Relaxed structures from a DFT study of CHCHNH adsorbed on Al/Ni-terminated NiAl(110)

They can include metastable forms and reference structures, such as a clean host or a free molecule. Learned potentials proposed many of the starting structures, and made any amorphous part.

A slab (Al32C2H3NNi32), relaxed in rev-vdW-DF2 with the first 32 atoms held:
70
Lattice="9.9787 0 0 -3.3262 9.408 0 0 0 22.5" pbc="T T F"
Ni 0 0 6
Al 2.495 0 6
Ni 4.989 0 6
Al 7.484 0 6
Al -0.832 2.352 6
Ni 1.663 2.352 6
Al 4.158 2.352 6
Ni 6.652 2.352 6
Ni -1.663 4.704 6
Al 0.832 4.704 6
Ni 3.326 4.704 6
Al 5.821 4.704 6
Al -2.495 7.056 6
Ni 0 7.056 6
Al 2.495 7.056 6
Ni 4.989 7.056 6
Al 0.832 1.176 8.037
Ni 3.326 1.176 8.037
Al 5.821 1.176 8.037
Ni 8.316 1.176 8.037
Ni 0 3.528 8.037
Al 2.495 3.528 8.037
Ni 4.989 3.528 8.037
Al 7.484 3.528 8.037
Al -0.832 5.88 8.037
Ni 1.663 5.88 8.037
Al 4.158 5.88 8.037
Ni 6.653 5.88 8.037
Ni -1.663 8.232 8.037
Al 0.832 8.232 8.037
Ni 3.326 8.232 8.037
Al 5.821 8.232 8.037
Al 2.494 0.002 10.035
Ni 4.98 0.011 10.018
Al 4.145 2.345 10.044
Ni 6.624 2.336 10.007
Al 9.129 2.338 10.047
Al 5.823 4.709 10.014
Al -2.477 7.062 10.042
Ni 5.006 7.08 9.995
Al 4.151 9.406 10.026
Ni 6.654 9.398 10.009
Ni 1.635 2.389 10.122
Ni -1.644 4.718 10.076
Ni 3.314 4.695 10.063
Ni 0.018 7.023 10.102
Al 2.504 7.069 10.053
Al 0.825 4.703 10.169
Ni 5.002 3.549 11.934
Ni 6.649 5.893 11.914
Ni 3.318 1.147 11.97
Ni 8.253 1.108 11.962
Ni -1.651 8.249 11.968
Ni 3.369 8.282 11.974
Al 0.817 1.117 12.149
Ni -0.143 3.331 12.09
Al 7.423 3.503 12.075
Al 4.238 5.934 12.076
Ni 1.783 6.025 12.06
Al 5.796 1.186 12.176
Al 2.571 3.486 12.173
Al 5.843 8.231 12.166
Al 0.857 8.261 12.166
Al -0.851 5.945 12.265
N 1.879 4.633 13.549
C -0.598 4.583 13.694
C 0.647 4.058 14.013
H -1.42 4.219 14.33
H 2.499 4.856 14.335
H 0.761 3.333 14.831

A slab (Al32C2H3NNi32), relaxed in rev-vdW-DF2 with the first 32 atoms held:
70
Lattice="9.9787 0 0 -3.3262 9.408 0 0 0 22.5" pbc="T T F"
Ni 0 0 6
Al 2.495 0 6
Ni 4.989 0 6
Al 7.484 0 6
Al -0.832 2.352 6
Ni 1.663 2.352 6
Al 4.158 2.352 6
Ni 6.652 2.352 6
Ni -1.663 4.704 6
Al 0.832 4.704 6
Ni 3.326 4.704 6
Al 5.821 4.704 6
Al -2.495 7.056 6
Ni 0 7.056 6
Al 2.495 7.056 6
Ni 4.989 7.056 6
Al 0.832 1.176 8.037
Ni 3.326 1.176 8.037
Al 5.821 1.176 8.037
Ni 8.316 1.176 8.037
Ni 0 3.528 8.037
Al 2.495 3.528 8.037
Ni 4.989 3.528 8.037
Al 7.484 3.528 8.037
Al -0.832 5.88 8.037
Ni 1.663 5.88 8.037
Al 4.158 5.88 8.037
Ni 6.653 5.88 8.037
Ni -1.663 8.232 8.037
Al 0.832 8.232 8.037
Ni 3.326 8.232 8.037
Al 5.821 8.232 8.037
Ni 4.966 0.018 10.049
Ni 6.648 2.346 10.031
Ni 3.332 4.738 10.035
Al 5.836 4.701 10.04
Al 7.471 7.016 10.011
Ni -0.001 7.062 10.008
Al 2.501 7.093 10.02
Ni 4.99 7.054 10.018
Al 4.14 9.401 10.038
Ni 6.643 9.386 10.049
Al 2.484 0.015 10.085
Al -0.824 2.348 10.099
Ni 1.663 2.35 10.101
Al 4.148 2.357 10.085
Ni -1.621 4.669 10.075
Al 0.845 4.705 10.056
Ni 1.698 6.005 11.918
Ni -1.735 8.115 11.903
Ni 8.232 1.112 11.971
Ni 5.029 3.581 11.977
Ni 6.648 5.856 11.976
Ni 3.301 8.25 11.981
Ni 3.311 1.208 12.061
Ni 0.046 3.604 12.082
Al 2.561 3.633 12.131
Al -0.838 5.901 12.126
Al 0.794 8.252 12.136
Al 0.718 1.112 12.154
Al 5.782 1.196 12.178
Al 7.507 3.505 12.168
Al 4.173 5.916 12.172
Al 5.786 8.201 12.176
N 1.822 1.308 13.716
C 1.154 3.62 13.736
H 2.118 0.534 14.31
C 1.707 2.52 14.363
H 1.125 4.516 14.364
H 2.1 2.577 15.387

A slab (Al32C2H3NNi32), relaxed in rev-vdW-DF2 with the first 32 atoms held:
70
Lattice="9.9787 0 0 -3.3262 9.408 0 0 0 22.5" pbc="T T F"
Ni 0 0 6
Al 2.495 0 6
Ni 4.989 0 6
Al 7.484 0 6
Al -0.832 2.352 6
Ni 1.663 2.352 6
Al 4.158 2.352 6
Ni 6.652 2.352 6
Ni -1.663 4.704 6
Al 0.832 4.704 6
Ni 3.326 4.704 6
Al 5.821 4.704 6
Al -2.495 7.056 6
Ni 0 7.056 6
Al 2.495 7.056 6
Ni 4.989 7.056 6
Al 0.832 1.176 8.037
Ni 3.326 1.176 8.037
Al 5.821 1.176 8.037
Ni 8.316 1.176 8.037
Ni 0 3.528 8.037
Al 2.495 3.528 8.037
Ni 4.989 3.528 8.037
Al 7.484 3.528 8.037
Al -0.832 5.88 8.037
Ni 1.663 5.88 8.037
Al 4.158 5.88 8.037
Ni 6.653 5.88 8.037
Ni -1.663 8.232 8.037
Al 0.832 8.232 8.037
Ni 3.326 8.232 8.037
Al 5.821 8.232 8.037
Ni 0.001 0.002 10.017
Ni 1.662 2.346 10.022
Al -0.823 2.363 10.039
Al 0.838 4.697 10.045
Ni 0.001 7.043 10.018
Al 2.481 7.041 10.029
Al -2.488 7.074 10.021
Ni 4.988 7.058 10.012
Al -0.84 9.395 10.032
Ni 4.985 0.009 10.066
Ni 6.662 2.346 10.117
Al 4.174 2.359 10.118
Ni 3.356 4.687 10.057
Al 5.833 4.702 10.052
Ni 8.299 4.704 10.065
Al 4.153 9.407 10.051
Ni 8.345 1.196 11.923
Ni 6.673 5.997 11.919
Ni 3.29 8.194 11.93
Ni 3.245 1.101 11.953
Ni 0.015 3.537 11.975
Ni 1.647 5.862 11.97
Ni -1.684 8.229 11.972
Al 2.504 3.506 12.15
Ni 4.987 3.698 12.063
Al 4.122 5.94 12.126
Al 5.772 1.121 12.241
Al 0.811 1.177 12.169
Al 7.529 3.545 12.242
Al -0.828 5.891 12.157
Al 0.804 8.196 12.152
Al 5.79 8.266 12.151
C 6.086 3.758 13.735
N 5.935 1.392 14.123
H 6.158 4.7 14.291
C 6.097 2.631 14.578
H 6.071 0.638 14.795
H 6.278 2.763 15.655

A slab (Al32C2H3NNi32), relaxed in rev-vdW-DF2 with the first 32 atoms held:
70
Lattice="9.9787 0 0 -3.3262 9.408 0 0 0 22.5" pbc="T T F"
Ni 0 0 6
Al 2.495 0 6
Ni 4.989 0 6
Al 7.484 0 6
Al -0.832 2.352 6
Ni 1.663 2.352 6
Al 4.158 2.352 6
Ni 6.652 2.352 6
Ni -1.663 4.704 6
Al 0.832 4.704 6
Ni 3.326 4.704 6
Al 5.821 4.704 6
Al -2.495 7.056 6
Ni 0 7.056 6
Al 2.495 7.056 6
Ni 4.989 7.056 6
Al 0.832 1.176 8.037
Ni 3.326 1.176 8.037
Al 5.821 1.176 8.037
Ni 8.316 1.176 8.037
Ni 0 3.528 8.037
Al 2.495 3.528 8.037
Ni 4.989 3.528 8.037
Al 7.484 3.528 8.037
Al -0.832 5.88 8.037
Ni 1.663 5.88 8.037
Al 4.158 5.88 8.037
Ni 6.653 5.88 8.037
Ni -1.663 8.232 8.037
Al 0.832 8.232 8.037
Ni 3.326 8.232 8.037
Al 5.821 8.232 8.037
Al 7.492 0.012 10.033
Ni 1.665 2.35 10.012
Al 9.14 2.333 10.021
Al 4.172 2.366 10.029
Ni 6.652 2.364 10.018
Al 5.815 4.71 10.044
Al 7.476 7.044 10.039
Ni 4.992 7.061 10.022
Ni -3.326 9.405 10.017
Al 2.499 0.001 10.05
Ni -1.645 4.704 10.065
Al 0.82 4.705 10.051
Ni 3.298 4.72 10.056
Al 2.479 7.048 10.119
Ni -0.008 7.062 10.117
Ni 1.667 9.398 10.067
Ni 3.362 1.211 11.931
Ni -0.021 3.41 11.919
Ni -1.69 8.213 11.923
Ni 8.336 1.178 11.972
Ni 5.006 3.545 11.969
Ni 6.638 5.871 11.975
Ni 3.407 8.307 11.953
Al 2.532 3.467 12.126
Ni 1.666 5.707 12.062
Al 4.149 5.901 12.149
Al 0.862 1.141 12.152
Al 5.848 1.212 12.152
Al 7.481 3.517 12.156
Al -0.878 5.864 12.242
Al 5.842 8.231 12.169
Al 0.88 8.287 12.245
C 0.567 5.646 13.733
N 0.736 8.01 14.129
H 0.494 4.702 14.286
C 0.57 6.77 14.58
H 0.611 8.761 14.808
H 0.397 6.635 15.658

A slab (Al32C2H3NNi32), relaxed in rev-vdW-DF2 with the first 32 atoms held:
70
Lattice="9.9787 0 0 -3.3262 9.408 0 0 0 22.5" pbc="T T F"
Ni 0 0 6
Al 2.495 0 6
Ni 4.989 0 6
Al 7.484 0 6
Al -0.832 2.352 6
Ni 1.663 2.352 6
Al 4.158 2.352 6
Ni 6.652 2.352 6
Ni -1.663 4.704 6
Al 0.832 4.704 6
Ni 3.326 4.704 6
Al 5.821 4.704 6
Al -2.495 7.056 6
Ni 0 7.056 6
Al 2.495 7.056 6
Ni 4.989 7.056 6
Al 0.832 1.176 8.037
Ni 3.326 1.176 8.037
Al 5.821 1.176 8.037
Ni 8.316 1.176 8.037
Ni 0 3.528 8.037
Al 2.495 3.528 8.037
Ni 4.989 3.528 8.037
Al 7.484 3.528 8.037
Al -0.832 5.88 8.037
Ni 1.663 5.88 8.037
Al 4.158 5.88 8.037
Ni 6.653 5.88 8.037
Ni -1.663 8.232 8.037
Al 0.832 8.232 8.037
Ni 3.326 8.232 8.037
Al 5.821 8.232 8.037
Ni 1.659 2.364 10.029
Al 4.147 2.359 10.033
Al 9.137 2.36 10.024
Al 0.809 4.72 10.04
Ni 3.314 4.704 10.029
Ni 8.306 4.702 10.029
Ni 4.995 7.045 10.021
Ni -0.002 7.065 10.029
Al 2.484 7.063 10.024
Ni -3.314 9.406 10.02
Al 2.508 0.016 10.08
Ni 5.004 0.047 10.113
Ni 6.613 2.323 10.112
Al 5.81 4.686 10.081
Al -2.495 7.056 10.056
Al 4.172 9.398 10.065
Ni 8.387 1.199 11.947
Ni 3.328 8.158 11.948
Ni 3.339 1.286 12.036
Ni -0.022 3.526 11.96
Ni 4.888 3.474 12.037
Ni 1.658 5.902 11.959
Ni 6.657 5.893 11.982
Ni -1.673 8.225 11.982
Al 0.844 1.171 12.132
Al 7.473 3.543 12.136
Al 2.415 3.585 12.101
Al 4.167 5.869 12.132
Al 0.814 8.237 12.135
Al -0.834 5.882 12.158
Al 5.816 8.236 12.157
Al 5.963 1.078 12.319
C 3.76 2.628 13.569
H 2.971 3.18 14.132
N 5.659 1.287 14.198
C 4.603 2.026 14.529
H 6.208 0.897 14.963
H 4.388 2.17 15.598
